Relaxed structures from a DFT study of interstitial H in amorphous In-Ga oxide (In:Ga = 1:2)

They can include metastable forms and reference structures, such as a clean host or a free molecule. Learned potentials proposed many of the starting structures, and made any amorphous part.

A periodic cell (Ga48HIn24O108, charge +1), relaxed in r2SCAN:
181
Lattice="13.0232 0 0 0 13.0232 0 0 0 13.0232" pbc="T T T"
In 6.604 0.127 0
In 12.735 0.388 0.013
O 1.624 4.629 0.029
In 10.178 5.237 0.013
O 10.825 7.227 0.009
O 0.458 7.116 0.222
Ga 9.244 8.123 0.549
O 9.612 9.966 0.543
Ga 11.343 10.573 0.475
O 9.316 3.387 0.609
O 8.441 6.354 0.635
O 2.986 1.236 0.702
O 0.497 2.223 0.685
O 12 4.373 0.75
Ga 2.821 12.41 0.762
Ga 7.465 3.466 0.948
O 8.995 12.488 1.042
In 3.543 4.775 1.182
In 2.219 8.174 1.217
O 11.118 1.296 1.302
O 6.755 1.79 1.319
Ga 0.424 5.599 1.29
O 6.881 9.518 1.542
O 0.999 12.634 1.516
In 5.123 10.676 1.647
In 5.887 7.583 1.686
Ga 8.174 10.893 1.715
Ga 11.99 2.899 2.031
Ga 1.737 1.719 2.113
O 5.186 5.628 2.056
O 2.132 6.179 2.143
O 4.176 8.743 2.129
O 6.627 12.163 2.094
O 11.63 11.005 2.211
O 3.486 11.694 2.304
O 9.406 8.269 2.487
O 2.726 3.465 2.66
O 7.638 4.128 2.678
In 10.157 12.946 2.721
O 1.684 9.366 2.754
Ga 6.799 0.799 2.976
O 12.809 5.21 3.05
In 0.59 11.157 3.03
O 0.282 2.297 3.178
O 9.916 5.581 3.259
O 6.92 6.945 3.415
O 9.012 11.036 3.446
O 2.778 1.008 3.491
O 10.768 2.91 3.493
Ga 6.225 5.068 3.502
Ga 9.226 3.866 3.626
Ga 8.744 6.978 3.557
In 10.668 9.553 3.559
O 8.505 0.954 3.672
Ga 3.925 2.407 3.802
In 1.661 4.986 3.964
O 11.861 7.856 4.038
Ga 3.331 9.15 3.981
O 5.338 1.055 4.06
O 5.144 3.732 4.149
Ga 11.525 6.078 4.052
Ga 3.435 12.356 4.051
O 11.474 0.002 4.343
O 4.428 10.649 4.386
O 12.405 10.294 4.632
O 1.752 11.768 4.569
In 12.278 1.962 4.943
O 4.433 7.882 4.985
Ga 0.194 8.555 5.211
O 8.607 3.542 5.306
O 2.014 8.898 5.322
O 3.085 5.266 5.373
O 8.668 7.142 5.408
O 6.408 5.376 5.501
O 0.778 6.598 5.479
In 8.237 11.048 5.518
In 9.105 1.411 5.626
O 0.513 3.871 5.614
In 6.435 7.542 5.58
O 3.471 2.55 5.697
O 10.064 9.885 5.653
Ga 11.367 11.649 5.653
Ga 4.688 4.556 5.848
O 11.103 5.595 5.872
O 6.72 9.647 5.967
O 6.477 12.325 5.96
Ga 5.1 11.015 6.067
O 3.785 12.572 6.064
O 0.784 1.302 6.2
In 5.155 1.318 6.255
In 2.899 7.169 6.268
O 9.667 12.438 6.331
Ga 1.809 2.768 6.449
O 10.861 2.101 6.499
Ga 12.849 5.372 6.498
In 1.655 12.496 6.474
Ga 7.319 3.771 6.639
O 7.359 1.712 6.725
Ga 9.463 6.12 6.723
O 12.739 11.675 6.873
O 12.4 8.464 6.983
Ga 10.629 8.955 7.133
O 5.496 3.468 7.154
O 4.306 5.933 7.527
O 8.496 4.859 7.744
O 6.612 7.662 7.734
Ga 7.075 12.978 7.704
O 4.879 10.181 7.82
O 7.827 11.176 7.865
O 9.796 7.502 7.954
O 2.328 8.233 8.042
Ga 6.735 9.572 7.994
O 5.396 0.534 8.226
O 2.132 3.283 8.151
Ga 11.044 1.847 8.285
O 0.148 5.659 8.25
O 10.482 10.325 8.338
In 0.398 7.731 8.63
Ga 12.654 12.101 8.636
O 1.305 12.912 8.629
Ga 9.464 11.916 8.67
O 11.113 0.063 8.829
In 3.908 4.204 8.827
Ga 5.501 6.662 8.799
O 12.356 3.008 8.94
Ga 3.579 9.264 8.872
O 8.344 0.383 8.982
Ga 0.862 4.155 9.298
H 5.143 11.426 9.324
O 9.797 2.689 9.444
Ga 8.616 4.556 9.649
O 7.382 9.307 9.729
O 12.791 10.57 9.698
O 4.602 7.981 9.793
In 8.938 7.898 9.916
Ga 5.083 0.749 10.015
O 7.338 3.298 10.012
O 2.346 5.126 9.96
O 5.342 5.281 10.003
Ga 11.052 10.152 10.122
Ga 1.676 0.674 10.227
O 4.561 2.671 10.175
O 2.926 10.344 10.184
O 5.403 11.766 10.197
Ga 8.171 1.663 10.285
O 7.848 6.186 10.31
Ga 11.286 3.579 10.391
O 9.659 11.273 10.508
O 10.877 8.405 10.562
O 0.517 7.783 10.665
O 3.415 0.367 10.835
O 1.454 2.41 10.942
O 12.868 4.641 10.947
O 10.041 4.855 10.908
Ga 5.814 3.822 11.119
O 6.465 1.151 11.208
In 1.113 10.571 11.306
O 0.713 12.664 11.39
In 1.652 6.193 11.527
Ga 7.082 9.832 11.492
Ga 4.127 11.149 11.492
Ga 4.605 7.968 11.634
O 9.04 0.966 11.816
O 11.624 2.366 11.81
In 3.306 2.269 11.961
Ga 12.174 7.924 11.99
O 8.129 8.326 11.993
O 5.266 9.656 11.999
Ga 7.351 6.29 12.134
Ga 9.348 12.116 12.159
Ga 0.32 3.376 12.268
O 7.578 11.408 12.267
O 3.026 7.53 12.421
O 7.02 4.403 12.455
O 12.607 9.668 12.532
O 11.219 12.097 12.494
O 4.448 3.82 12.591
O 5.748 6.99 12.663
O 2.603 10.848 12.731
Ga 10.147 1.95 12.87
O 4.761 12.129 13.007

A periodic cell (Ga48HIn24O108, charge +1), relaxed in HSE06:
181
Lattice="13.0232 0 0 0 13.0232 0 0 0 13.0232" pbc="T T T"
In 12.745 0.381 0.046
O 1.611 4.636 0.033
O 0.472 7.13 0.232
Ga 9.269 8.11 0.539
O 9.618 9.954 0.541
Ga 11.35 10.555 0.473
O 9.315 3.391 0.578
O 8.477 6.341 0.607
O 2.965 1.229 0.69
O 0.491 2.22 0.689
O 11.996 4.377 0.767
Ga 2.814 12.406 0.777
Ga 7.476 3.463 0.943
O 9.009 12.463 1.062
In 3.545 4.765 1.191
In 2.236 8.147 1.235
O 11.111 1.3 1.31
O 6.769 1.782 1.301
Ga 0.421 5.606 1.289
O 0.996 12.605 1.527
O 6.871 9.531 1.551
In 5.877 7.597 1.685
In 5.133 10.694 1.676
Ga 8.183 10.879 1.726
Ga 11.984 2.895 2.03
O 5.178 5.646 2.042
Ga 1.749 1.743 2.119
O 2.14 6.166 2.142
O 4.185 8.754 2.13
O 6.635 12.173 2.095
O 11.656 10.926 2.211
O 3.501 11.704 2.313
O 9.418 8.259 2.485
O 2.727 3.464 2.661
O 7.637 4.131 2.671
O 1.713 9.375 2.74
In 10.148 12.947 2.728
Ga 6.809 0.81 2.964
In 0.584 11.134 3.041
O 12.82 5.249 3.058
O 0.283 2.312 3.173
O 9.907 5.587 3.289
O 6.916 6.955 3.398
O 9.018 11.023 3.45
O 2.805 1.012 3.477
O 10.772 2.928 3.494
Ga 6.221 5.083 3.484
Ga 9.223 3.872 3.628
Ga 8.736 6.984 3.559
In 10.665 9.54 3.573
O 8.515 0.971 3.653
Ga 3.939 2.41 3.811
In 1.659 4.989 3.963
Ga 3.325 9.155 3.986
O 5.378 1.101 4.075
O 5.121 3.767 4.124
Ga 11.519 6.082 4.06
O 11.854 7.856 4.069
Ga 3.407 12.351 4.061
O 11.517 13.021 4.29
O 4.405 10.654 4.407
O 12.393 10.291 4.647
O 1.727 11.783 4.574
In 12.284 1.952 4.929
O 4.429 7.894 4.996
Ga 0.18 8.552 5.241
O 8.592 3.527 5.296
O 2 8.883 5.309
O 3.084 5.275 5.359
O 8.643 7.131 5.408
O 6.392 5.395 5.48
O 0.776 6.601 5.51
In 8.243 11.032 5.524
In 9.098 1.41 5.609
O 0.522 3.877 5.606
In 6.426 7.547 5.58
Ga 11.371 11.67 5.625
O 3.482 2.555 5.7
O 10.05 9.858 5.66
Ga 4.688 4.56 5.835
O 11.098 5.601 5.881
O 6.723 9.648 5.977
O 6.475 12.314 5.971
Ga 5.094 11.025 6.077
O 3.772 12.584 6.061
O 0.801 1.32 6.177
O 9.668 12.44 6.218
In 5.167 1.318 6.255
In 2.894 7.168 6.254
Ga 1.818 2.784 6.445
O 10.864 2.071 6.479
Ga 12.843 5.361 6.495
In 1.645 12.518 6.475
Ga 7.326 3.77 6.634
O 7.382 1.694 6.735
Ga 9.457 6.134 6.728
O 12.73 11.71 6.856
O 12.403 8.472 7.017
O 5.518 3.464 7.117
Ga 10.631 8.97 7.151
O 4.285 5.91 7.527
O 8.499 4.856 7.741
O 6.578 7.668 7.732
Ga 7.089 12.981 7.701
O 4.879 10.187 7.828
O 7.849 11.183 7.864
O 9.778 7.518 7.951
O 2.337 8.225 8.031
Ga 6.734 9.575 7.994
O 2.129 3.297 8.148
O 5.41 0.546 8.221
O 0.138 5.639 8.245
Ga 11.028 1.843 8.272
O 10.487 10.339 8.357
In 0.424 7.689 8.62
Ga 12.63 12.105 8.62
O 1.276 12.931 8.629
O 11.085 0.056 8.807
In 3.889 4.212 8.844
Ga 5.47 6.662 8.784
Ga 9.444 11.895 8.753
O 12.35 2.987 8.937
Ga 3.574 9.263 8.875
O 8.329 0.363 9.014
Ga 0.851 4.151 9.303
H 5.114 11.435 9.322
O 9.792 2.679 9.437
Ga 8.621 4.547 9.65
O 7.403 9.315 9.724
O 12.796 10.598 9.702
O 4.584 7.97 9.794
In 8.938 7.894 9.921
Ga 5.078 0.755 10.007
O 7.352 3.296 10.048
O 2.332 5.13 9.964
O 5.347 5.278 9.987
Ga 11.078 10.134 10.132
Ga 1.66 0.688 10.226
O 4.566 2.684 10.174
O 2.919 10.335 10.189
O 5.369 11.779 10.191
Ga 8.164 1.653 10.304
O 7.874 6.18 10.325
Ga 11.288 3.555 10.387
O 10.874 8.392 10.548
O 0.505 7.724 10.648
O 9.692 11.254 10.552
O 3.405 0.397 10.817
O 1.46 2.418 10.949
O 12.864 4.619 10.945
O 10.052 4.836 10.896
Ga 5.808 3.831 11.12
O 6.455 1.14 11.211
In 1.112 10.618 11.301
O 0.706 12.691 11.403
In 1.663 6.188 11.541
Ga 7.098 9.828 11.497
Ga 4.13 11.137 11.499
Ga 4.608 7.966 11.635
O 9.044 0.955 11.828
O 11.622 2.368 11.818
In 3.306 2.259 11.958
Ga 12.185 7.915 11.972
O 8.142 8.328 11.991
O 5.277 9.652 11.966
Ga 7.358 6.284 12.139
Ga 9.357 12.111 12.19
Ga 0.322 3.37 12.27
O 7.583 11.414 12.262
O 3.036 7.522 12.431
O 6.986 4.411 12.472
O 12.586 9.678 12.466
O 11.226 12.107 12.541
O 4.416 3.821 12.587
O 5.771 7.017 12.665
O 2.6 10.877 12.714
Ga 10.152 1.946 12.872
In 6.593 0.115 13.017
In 10.197 5.228 13.004
O 10.846 7.214 13.013
O 4.767 12.113 13.016

A periodic cell (Ga48In24O108), relaxed in r2SCAN:
180
Lattice="13.0232 0 0 0 13.0232 0 0 0 13.0232" pbc="T T T"
O 1.646 4.617 0.001
In 10.175 5.227 0.01
O 10.864 7.199 0.024
O 0.486 7.095 0.197
Ga 9.248 8.085 0.511
O 9.602 9.941 0.513
Ga 11.324 10.555 0.452
O 9.327 3.373 0.605
O 2.962 1.249 0.661
O 0.489 2.219 0.666
O 12.008 4.366 0.739
O 8.444 6.284 0.707
Ga 2.826 12.424 0.769
Ga 7.471 3.509 0.917
O 9.024 12.468 1.02
In 3.562 4.743 1.163
In 2.233 8.152 1.19
O 11.128 1.274 1.276
O 6.777 1.82 1.305
Ga 0.437 5.581 1.268
In 5.125 10.649 1.463
O 0.996 12.628 1.503
O 6.88 9.506 1.581
In 5.909 7.572 1.66
Ga 8.167 10.878 1.668
Ga 12.003 2.878 2.002
O 5.211 5.606 2.013
O 6.62 12.174 2.042
Ga 1.746 1.727 2.095
O 2.155 6.159 2.125
O 4.179 8.723 2.09
O 11.625 11.001 2.186
O 3.498 11.625 2.266
O 9.418 8.253 2.463
O 2.717 3.457 2.654
O 7.633 4.104 2.676
O 1.678 9.329 2.735
In 10.167 12.919 2.702
Ga 6.819 0.798 2.946
O 12.829 5.208 3.038
In 0.593 11.124 2.989
O 0.283 2.259 3.16
O 9.927 5.559 3.256
O 2.849 0.978 3.409
O 6.923 6.927 3.402
O 9.011 11.022 3.42
O 10.78 2.896 3.466
Ga 6.229 5.063 3.483
Ga 8.75 6.957 3.52
In 10.666 9.539 3.535
Ga 9.232 3.845 3.607
O 8.52 0.92 3.662
Ga 3.938 2.406 3.797
Ga 3.351 9.112 3.941
In 1.683 5.009 3.96
Ga 11.534 6.069 4.037
O 11.864 7.847 4.015
Ga 3.425 12.307 4.004
O 5.401 1.13 4.057
O 5.073 3.808 4.145
O 4.4 10.62 4.38
O 11.446 13.013 4.352
O 1.723 11.798 4.525
O 12.416 10.279 4.601
In 12.269 1.956 4.924
O 4.434 7.814 4.934
Ga 0.204 8.547 5.184
O 8.604 3.505 5.277
O 2.029 8.891 5.3
O 8.687 7.15 5.377
O 3.035 5.227 5.461
O 6.44 5.366 5.497
O 0.778 6.603 5.451
In 8.234 11.041 5.483
In 9.1 1.387 5.62
O 0.495 3.875 5.591
In 6.449 7.533 5.559
O 10.085 9.9 5.634
Ga 11.375 11.619 5.641
O 3.449 2.493 5.671
Ga 4.702 4.611 5.865
O 11.103 5.609 5.866
O 6.739 9.626 5.912
O 6.467 12.306 5.928
Ga 5.073 11.01 6.043
O 3.782 12.572 6.016
O 0.773 1.313 6.19
In 5.159 1.318 6.24
In 2.915 7.181 6.282
Ga 1.805 2.785 6.423
O 9.668 12.424 6.366
In 1.662 12.513 6.44
O 10.856 2.098 6.478
Ga 12.851 5.383 6.48
Ga 7.326 3.755 6.618
O 7.356 1.696 6.718
Ga 9.459 6.147 6.72
O 12.757 11.661 6.848
O 12.397 8.462 6.959
O 5.491 3.458 7.126
Ga 10.622 8.95 7.122
O 4.346 5.942 7.528
O 8.514 4.846 7.706
O 6.629 7.652 7.715
O 4.85 10.081 7.696
Ga 7.047 12.932 7.689
O 7.823 11.154 7.825
Ga 6.704 9.563 7.935
O 9.764 7.529 7.961
O 2.126 3.299 8.126
O 2.341 8.232 8.052
O 5.384 0.514 8.201
O 0.155 5.686 8.228
Ga 11.067 1.852 8.261
O 10.496 10.34 8.303
In 0.401 7.763 8.618
Ga 9.486 11.942 8.572
Ga 12.669 12.089 8.612
O 1.314 12.914 8.595
O 11.138 0.068 8.795
In 3.915 4.183 8.816
Ga 5.544 6.663 8.83
O 12.357 3.034 8.912
Ga 3.601 9.298 8.862
O 8.322 0.36 8.96
Ga 0.857 4.184 9.267
O 9.815 2.663 9.425
Ga 8.589 4.603 9.62
O 7.304 9.353 9.708
O 12.776 10.562 9.678
O 4.638 8.016 9.795
O 2.348 5.124 9.944
Ga 5.154 0.614 10.003
O 7.35 3.3 9.955
O 5.311 5.255 9.997
In 8.883 7.959 9.973
Ga 11.025 10.175 10.099
O 2.874 10.372 10.135
Ga 1.688 0.651 10.201
Ga 8.205 1.676 10.241
O 4.57 2.624 10.153
O 7.771 6.2 10.204
O 5.497 11.701 10.271
Ga 11.276 3.587 10.373
O 9.631 11.303 10.451
O 10.88 8.432 10.554
O 0.517 7.783 10.653
O 3.437 0.276 10.786
O 1.489 2.377 10.928
O 12.872 4.63 10.928
O 10.018 4.861 10.884
Ga 6.687 10.457 11.031
Ga 5.836 3.799 11.092
O 6.491 1.185 11.188
In 1.087 10.55 11.294
O 0.691 12.658 11.344
Ga 4.029 11.287 11.412
In 1.689 6.21 11.511
Ga 4.655 8.05 11.644
O 9.064 0.972 11.781
O 11.632 2.371 11.787
In 3.357 2.233 11.914
Ga 12.172 7.916 11.975
O 8.212 8.126 11.969
O 5.194 9.763 12.044
Ga 7.394 6.353 12.116
Ga 9.35 12.12 12.124
Ga 0.347 3.361 12.234
O 7.575 11.456 12.272
O 7.053 4.424 12.403
O 3.041 7.579 12.376
O 11.228 12.067 12.448
O 4.489 3.775 12.591
O 5.745 6.992 12.647
O 12.623 9.646 12.556
O 2.575 10.907 12.694
Ga 10.157 1.947 12.851
In 6.596 0.175 13.014
In 12.74 0.371 13.012
O 4.727 12.218 12.992

A periodic cell (Ga48HIn24O108, charge -1), relaxed in r2SCAN:
181
Lattice="13.0232 0 0 0 13.0232 0 0 0 13.0232" pbc="T T T"
O 1.576 4.686 0.03
In 10.164 5.284 0.027
O 2.283 10.43 0.058
O 0.42 7.172 0.186
Ga 11.305 10.665 0.443
Ga 9.202 8.204 0.505
O 9.589 10.035 0.469
O 9.33 3.421 0.558
O 2.905 1.12 0.739
O 0.482 2.263 0.693
O 8.443 6.42 0.683
Ga 2.654 12.256 0.671
O 11.963 4.433 0.773
Ga 7.519 3.503 1.003
O 9.086 12.513 1.029
In 2.16 8.44 1.073
In 3.5 4.884 1.204
O 11.104 1.343 1.31
O 6.9 1.794 1.305
Ga 0.417 5.66 1.279
In 5.078 10.627 1.335
O 6.871 9.526 1.582
Ga 8.122 10.961 1.61
O 0.923 12.657 1.553
In 5.85 7.609 1.744
O 6.565 12.204 1.843
Ga 11.967 2.957 2.028
Ga 1.69 1.657 2.129
O 5.172 5.638 2.117
O 2.115 6.253 2.128
O 4.127 8.767 2.055
O 11.63 11.029 2.189
O 3.522 11.688 2.193
O 9.426 8.329 2.441
O 2.742 3.463 2.657
In 10.156 12.973 2.74
O 7.701 4.124 2.764
O 1.618 9.307 2.838
Ga 6.823 0.739 2.884
O 12.853 5.213 3.046
In 0.598 11.143 3.016
O 9.986 5.676 3.148
O 0.231 2.269 3.168
O 6.946 6.933 3.407
O 8.988 11.067 3.39
O 2.717 0.99 3.537
O 10.75 2.96 3.529
Ga 6.234 5.051 3.514
Ga 8.77 7.034 3.517
In 10.667 9.591 3.525
O 8.478 0.904 3.745
Ga 3.933 2.334 3.764
Ga 9.294 4.024 3.753
O 5.291 0.931 3.899
In 1.731 5.056 3.941
Ga 3.314 9.133 3.926
Ga 11.577 6.145 3.985
O 11.929 7.917 3.97
Ga 3.492 12.318 3.95
O 5.198 3.623 4.085
O 4.415 10.609 4.306
O 11.432 0.016 4.401
O 1.793 11.762 4.524
O 12.415 10.325 4.621
O 4.419 7.832 4.874
In 12.25 1.995 4.953
Ga 0.249 8.591 5.171
O 0.869 6.636 5.438
O 8.695 7.209 5.365
O 2.057 8.951 5.365
O 8.799 4.321 5.484
O 3.095 5.205 5.456
O 6.279 5.362 5.473
In 6.422 7.516 5.532
In 8.211 11.023 5.451
O 0.548 3.878 5.596
O 10.068 9.886 5.614
O 3.598 2.493 5.723
Ga 11.426 11.615 5.66
O 6.516 12.233 5.676
In 8.976 1.226 5.77
Ga 4.632 4.299 5.78
O 11.199 5.66 5.784
O 6.75 9.586 5.91
Ga 5.16 10.938 5.952
O 3.837 12.526 6.011
In 5.431 1.029 6.127
O 0.809 1.335 6.196
O 7.246 2.157 6.274
In 2.944 7.222 6.282
Ga 1.883 2.789 6.413
Ga 12.908 5.418 6.431
O 9.703 12.345 6.406
In 1.728 12.532 6.413
O 10.736 2.107 6.454
Ga 9.425 5.935 6.548
Ga 7.257 4.005 6.64
O 12.401 8.483 6.928
O 12.822 11.698 6.863
Ga 10.59 8.874 7.078
O 5.443 3.713 7.353
O 4.861 10.048 7.64
O 4.175 6.196 7.661
O 6.633 7.607 7.68
O 8.418 4.916 7.883
O 9.817 7.387 7.86
O 7.744 11.108 7.893
Ga 6.715 9.495 7.957
O 2.145 3.36 8.117
O 2.288 8.381 8.07
O 5.469 0.453 8.158
Ga 11.053 1.877 8.234
O 0.126 5.719 8.199
O 10.499 10.314 8.264
Ga 9.509 11.957 8.394
In 0.388 7.792 8.602
Ga 12.713 12.152 8.617
O 8.38 0.416 8.725
O 1.339 12.976 8.673
O 11.159 0.097 8.75
In 3.894 4.398 8.793
Ga 5.472 6.804 8.831
Ga 3.601 9.37 8.849
O 12.349 3.035 8.892
Ga 6.787 12.376 8.928
Ga 0.843 4.237 9.205
O 9.806 2.664 9.42
O 7.458 9.152 9.648
Ga 5.059 1.228 9.734
Ga 8.572 4.563 9.733
In 9 7.815 9.839
O 4.647 8.153 9.837
O 12.76 10.713 9.787
O 2.288 5.222 9.911
O 5.884 11.185 10.047
Ga 8.265 1.647 10.135
O 5.337 5.442 10.051
Ga 10.992 10.238 10.081
O 4.549 2.891 10.2
O 7.338 3.282 10.215
O 2.975 10.477 10.201
Ga 1.841 0.6 10.294
Ga 11.31 3.541 10.405
O 7.888 6.183 10.421
O 9.588 11.367 10.417
O 10.894 8.457 10.463
O 3.668 0.288 10.556
O 6.611 0.669 10.601
O 0.522 7.859 10.649
O 12.911 4.557 10.911
O 10.073 4.815 10.916
O 1.651 2.305 11.059
Ga 4.378 11.348 11.097
Ga 5.76 4.061 11.226
Ga 7.02 9.949 11.294
In 1.145 10.469 11.351
In 1.65 6.234 11.53
Ga 4.601 8.061 11.682
O 1.124 12.602 11.668
O 8.969 1.012 11.792
O 11.651 2.291 11.79
Ga 12.133 7.968 11.945
O 8.066 8.388 11.983
In 3.52 2.185 12.132
O 5.254 9.734 12.094
Ga 9.307 12.162 12.12
Ga 0.469 3.342 12.224
Ga 7.347 6.437 12.197
O 7.534 11.458 12.312
H 5.316 1.701 12.43
O 3.014 7.547 12.39
O 11.234 12.167 12.396
O 4.267 4.074 12.505
O 12.497 9.703 12.486
O 6.955 4.514 12.59
O 5.7 7.031 12.717
In 6.419 0.246 12.828
O 4.519 12.106 12.783
Ga 10.13 1.949 12.857
O 10.762 7.275 12.936
In 12.737 0.437 13.005

A periodic cell (Ga48HIn24O108, charge -1), relaxed in HSE06:
181
Lattice="13.0232 0 0 0 13.0232 0 0 0 13.0232" pbc="T T T"
In 12.745 0.434 0.009
O 1.569 4.693 0.025
O 2.283 10.452 0.043
O 0.44 7.189 0.196
Ga 11.313 10.649 0.445
O 9.334 3.425 0.529
Ga 9.228 8.189 0.495
O 9.6 10.02 0.472
O 2.874 1.11 0.726
O 0.477 2.264 0.696
O 8.479 6.406 0.656
Ga 2.656 12.251 0.707
O 11.96 4.444 0.797
Ga 7.533 3.505 0.992
In 2.167 8.46 1.05
O 9.101 12.488 1.042
In 3.503 4.869 1.214
O 11.096 1.346 1.319
O 6.919 1.791 1.286
Ga 0.423 5.67 1.279
In 5.093 10.639 1.34
O 6.862 9.535 1.588
Ga 8.132 10.948 1.62
O 0.917 12.619 1.553
In 5.838 7.617 1.739
O 6.578 12.212 1.84
Ga 11.959 2.956 2.027
O 4.131 8.778 2.043
Ga 1.707 1.696 2.136
O 5.166 5.651 2.106
O 2.126 6.229 2.129
O 11.637 10.98 2.193
O 3.553 11.693 2.204
O 9.431 8.325 2.442
O 2.739 3.45 2.654
In 10.146 12.97 2.744
O 7.701 4.126 2.755
O 1.64 9.324 2.808
Ga 6.835 0.751 2.871
In 0.583 11.123 3.027
O 12.86 5.25 3.054
O 0.224 2.267 3.163
O 9.976 5.688 3.175
O 6.939 6.944 3.391
O 8.984 11.059 3.404
O 2.745 0.988 3.517
O 10.752 2.977 3.531
Ga 6.233 5.062 3.498
Ga 8.76 7.043 3.518
In 10.658 9.586 3.537
O 8.485 0.904 3.744
Ga 3.948 2.331 3.778
Ga 9.291 4.035 3.756
O 5.332 0.969 3.914
In 1.726 5.067 3.939
Ga 3.306 9.127 3.918
Ga 11.57 6.15 3.996
O 11.912 7.92 4.001
Ga 3.465 12.305 3.964
O 5.179 3.653 4.068
O 4.382 10.605 4.33
O 11.418 0.013 4.393
O 1.764 11.78 4.523
O 12.402 10.322 4.633
In 12.249 1.987 4.942
O 4.415 7.843 4.884
Ga 0.228 8.584 5.2
O 2.037 8.926 5.338
O 3.096 5.221 5.431
O 8.67 7.202 5.364
O 8.79 4.319 5.485
O 6.277 5.372 5.456
O 0.859 6.633 5.462
In 6.415 7.518 5.53
In 8.205 11.014 5.462
O 0.553 3.88 5.586
O 10.061 9.887 5.624
O 3.6 2.504 5.72
Ga 11.416 11.62 5.66
O 6.506 12.215 5.684
In 8.975 1.227 5.761
Ga 4.63 4.315 5.766
O 11.191 5.66 5.793
O 6.745 9.584 5.916
Ga 5.153 10.929 5.958
O 3.822 12.539 6.003
In 5.445 1.01 6.126
O 0.816 1.349 6.176
O 7.251 2.149 6.282
In 2.937 7.222 6.271
O 10.737 2.087 6.441
Ga 1.887 2.8 6.406
Ga 12.899 5.402 6.429
O 9.684 12.347 6.399
In 1.717 12.551 6.408
Ga 9.413 5.939 6.548
Ga 7.253 4.003 6.637
O 12.818 11.72 6.855
O 12.397 8.483 6.956
Ga 10.588 8.881 7.09
O 5.442 3.741 7.337
O 4.133 6.188 7.667
O 6.589 7.614 7.676
O 4.854 10.059 7.651
O 8.42 4.91 7.881
O 9.793 7.402 7.857
O 7.741 11.102 7.901
Ga 6.703 9.495 7.965
O 2.146 3.367 8.11
O 2.284 8.392 8.057
O 5.479 0.465 8.164
Ga 11.051 1.876 8.224
O 0.128 5.702 8.192
O 10.503 10.325 8.264
Ga 9.51 11.959 8.4
In 0.409 7.757 8.591
Ga 12.713 12.155 8.612
O 11.16 0.096 8.729
O 1.335 12.984 8.667
O 8.376 0.4 8.752
In 3.891 4.389 8.796
Ga 5.433 6.803 8.82
O 12.349 3.024 8.886
Ga 3.59 9.376 8.853
Ga 6.786 12.373 8.929
Ga 0.844 4.233 9.206
O 9.811 2.65 9.418
Ga 5.065 1.221 9.749
Ga 8.578 4.561 9.732
O 7.454 9.149 9.652
In 8.995 7.821 9.842
O 4.625 8.15 9.837
O 12.765 10.721 9.784
O 2.289 5.21 9.92
O 5.342 5.436 10.038
Ga 8.271 1.643 10.148
Ga 11.002 10.237 10.076
O 5.887 11.197 10.056
O 4.562 2.89 10.198
O 7.355 3.281 10.231
O 2.972 10.48 10.21
Ga 1.843 0.613 10.285
Ga 11.319 3.519 10.401
O 7.917 6.181 10.433
O 9.616 11.374 10.425
O 10.876 8.467 10.467
O 3.665 0.288 10.557
O 6.612 0.678 10.62
O 0.491 7.781 10.628
O 12.917 4.529 10.906
O 10.089 4.798 10.903
O 1.678 2.307 11.066
Ga 4.383 11.339 11.107
Ga 5.758 4.062 11.226
Ga 7.029 9.947 11.301
In 1.138 10.53 11.354
In 1.661 6.227 11.535
O 1.081 12.633 11.638
Ga 4.605 8.064 11.681
O 8.987 1.003 11.797
O 11.657 2.288 11.797
Ga 12.143 7.968 11.931
O 8.073 8.387 11.987
In 3.534 2.168 12.139
O 5.261 9.733 12.084
Ga 9.322 12.158 12.127
Ga 0.488 3.332 12.219
Ga 7.356 6.436 12.199
O 7.549 11.46 12.307
H 5.314 1.689 12.438
O 3.014 7.556 12.379
O 11.243 12.17 12.433
O 4.263 4.054 12.52
O 12.502 9.708 12.456
O 6.939 4.52 12.595
O 5.716 7.05 12.715
In 6.425 0.232 12.827
O 4.532 12.1 12.789
Ga 10.141 1.947 12.855
O 10.785 7.264 12.923
In 10.186 5.275 13.017
